Relaxed structures: In0.3125Al0.3125Ga0.375N/Al0.3125Ga0.6875N on ZnO(10−10)

Each layer is strained to the substrate's lattice, and an alloy is one quasirandom cell.

Bulk In0.3125Al0.3125Ga0.375N, strained in its (10-10) plane (5 Al, 6 Ga, 5 In and 16 N atoms), relaxed in r2SCAN+rVV10:
32
Lattice="10.428 0 0 0 6.456 0 0 -3.228 5.7231" pbc="T T T"
N 0.735 1.723 0.847
Al 3.938 1.615 0.916
In 9.051 1.642 0.95
N 5.873 1.661 0.93
N 0.768 4.732 0.901
Ga 3.912 4.835 0.943
In 9.092 4.801 0.984
N 5.873 4.806 1.051
N 3.433 0.044 1.777
In 1.323 0.016 1.919
Ga 6.474 0 1.921
Ga 1.369 3.214 1.905
N 3.326 3.178 1.893
Al 6.425 3.236 1.942
N 8.422 -0.001 2.086
N 8.293 3.216 2.121
N 5.778 3.338 3.718
N 5.963 -0.085 3.768
In 3.877 -0.025 3.832
Al 9.122 -0.02 3.823
Al 9.141 3.236 3.791
N 0.644 3.275 3.794
Ga 3.848 3.251 3.822
N 0.613 -0.054 3.931
N 8.486 -1.637 4.626
N 8.661 1.621 4.63
Ga 6.526 -1.629 4.732
Al 1.276 -1.626 4.779
Ga 1.257 1.621 4.764
N 3.219 1.713 4.829
In 6.536 1.662 4.755
N 3.166 -1.713 4.887

A superlattice of the two layers (20 Al, 34 Ga, 10 In and 64 N atoms), relaxed in r2SCAN:
128
Lattice="10.428 0 0 0 6.456 0 0 0 22.2395" pbc="T T T"
N 0.77 1.743 0.879
N 0.778 4.717 0.863
Ga 3.961 4.813 0.933
Al 3.962 1.647 0.958
N 5.884 1.675 1.015
In 9.086 1.654 1.003
N 5.938 4.797 0.966
In 9.088 4.804 0.993
N 3.451 0.033 1.749
Ga 1.383 3.235 1.935
N 3.343 3.196 1.929
Ga 6.502 6.445 1.913
In 1.334 6.454 1.909
Al 6.456 3.255 1.958
N 8.451 0 2.116
N 8.319 3.23 2.162
N 5.799 3.354 3.727
Al 9.16 3.244 3.828
N 0.659 3.284 3.816
Ga 3.869 3.26 3.84
In 3.886 6.433 3.818
N 5.976 6.361 3.758
N 0.638 6.404 3.936
Al 9.145 6.438 3.853
N 8.679 1.624 4.663
In 6.549 1.658 4.744
Ga 6.545 4.832 4.747
N 8.506 4.827 4.664
Ga 1.276 1.627 4.777
N 3.24 1.713 4.833
Al 1.294 4.833 4.797
N 3.183 4.752 4.892
N 0.78 1.513 6.638
Al 3.951 4.84 6.64
N 0.748 4.939 6.586
Ga 3.927 1.609 6.672
In 9.1 1.577 6.744
N 5.887 4.886 6.659
In 9.065 4.867 6.714
N 5.892 1.58 6.77
N 3.446 3.274 7.512
Ga 1.377 6.439 7.626
N 3.335 6.4 7.599
Al 6.433 0.005 7.661
In 1.334 3.242 7.684
Ga 6.485 3.228 7.655
N 8.435 3.228 7.867
N 8.296 6.445 7.882
N 5.784 0.097 9.423
N 0.629 0.035 9.491
Ga 3.847 0.006 9.515
N 5.98 3.139 9.506
Al 9.142 0.001 9.552
In 3.885 3.213 9.575
Al 9.127 3.212 9.614
N 0.611 3.184 9.707
Ga 6.56 1.575 10.435
N 8.538 1.584 10.44
N 3.105 1.493 10.511
Al 1.226 1.566 10.499
Ga 1.24 4.882 10.511
In 6.555 4.894 10.489
N 8.688 4.855 10.451
N 3.21 4.954 10.573
N 0.659 1.546 12.321
Ga 3.871 1.571 12.304
N 5.864 1.559 12.297
Ga 9.107 1.588 12.303
Ga 9.143 4.852 12.331
N 0.67 4.89 12.389
Al 3.849 4.874 12.355
N 5.755 4.886 12.465
Al 6.467 0.004 13.244
Ga 1.295 3.208 13.207
N 3.265 3.244 13.163
Ga 6.468 3.214 13.214
N 8.454 3.222 13.173
N 3.198 6.429 13.228
N 8.386 6.448 13.194
Al 1.295 0.004 13.25
N 5.85 0.013 15.028
Ga 9.122 0.001 15.008
Ga 3.866 3.221 15.034
Ga 9.125 3.222 15.007
N 0.69 0.004 15.056
Ga 3.872 0.003 15.054
N 0.683 3.219 15.078
N 5.836 3.217 15.052
Al 1.289 1.61 15.934
Ga 6.492 1.614 15.946
N 8.463 1.612 15.889
Al 1.279 4.841 15.924
N 3.191 4.838 15.924
Ga 6.498 4.843 15.923
N 8.471 4.84 15.884
N 3.208 1.614 15.966
N 0.674 1.649 17.729
Al 3.884 1.623 17.74
Ga 9.125 1.622 17.712
N 0.681 4.808 17.731
Ga 3.89 4.835 17.749
Ga 9.121 4.834 17.715
N 5.808 1.652 17.78
N 5.868 4.81 17.775
Ga 1.305 0.005 18.635
N 3.279 0.041 18.617
Ga 6.495 0.011 18.642
N 8.478 0.004 18.582
Al 1.303 3.224 18.611
N 3.215 3.187 18.6
Al 6.491 3.222 18.627
N 8.409 3.225 18.572
Ga 9.15 0.008 20.406
N 0.716 3.225 20.415
Ga 3.894 3.221 20.436
N 5.857 3.229 20.409
Ga 9.145 3.225 20.373
N 0.715 0.008 20.525
Ga 3.886 0.016 20.481
N 5.845 0.009 20.486
N 8.435 1.623 21.227
N 8.448 4.839 21.213
Al 1.344 1.653 21.342
Al 1.33 4.81 21.323
N 3.239 4.828 21.342
Ga 6.497 4.832 21.328
N 3.262 1.64 21.416
Ga 6.482 1.636 21.361
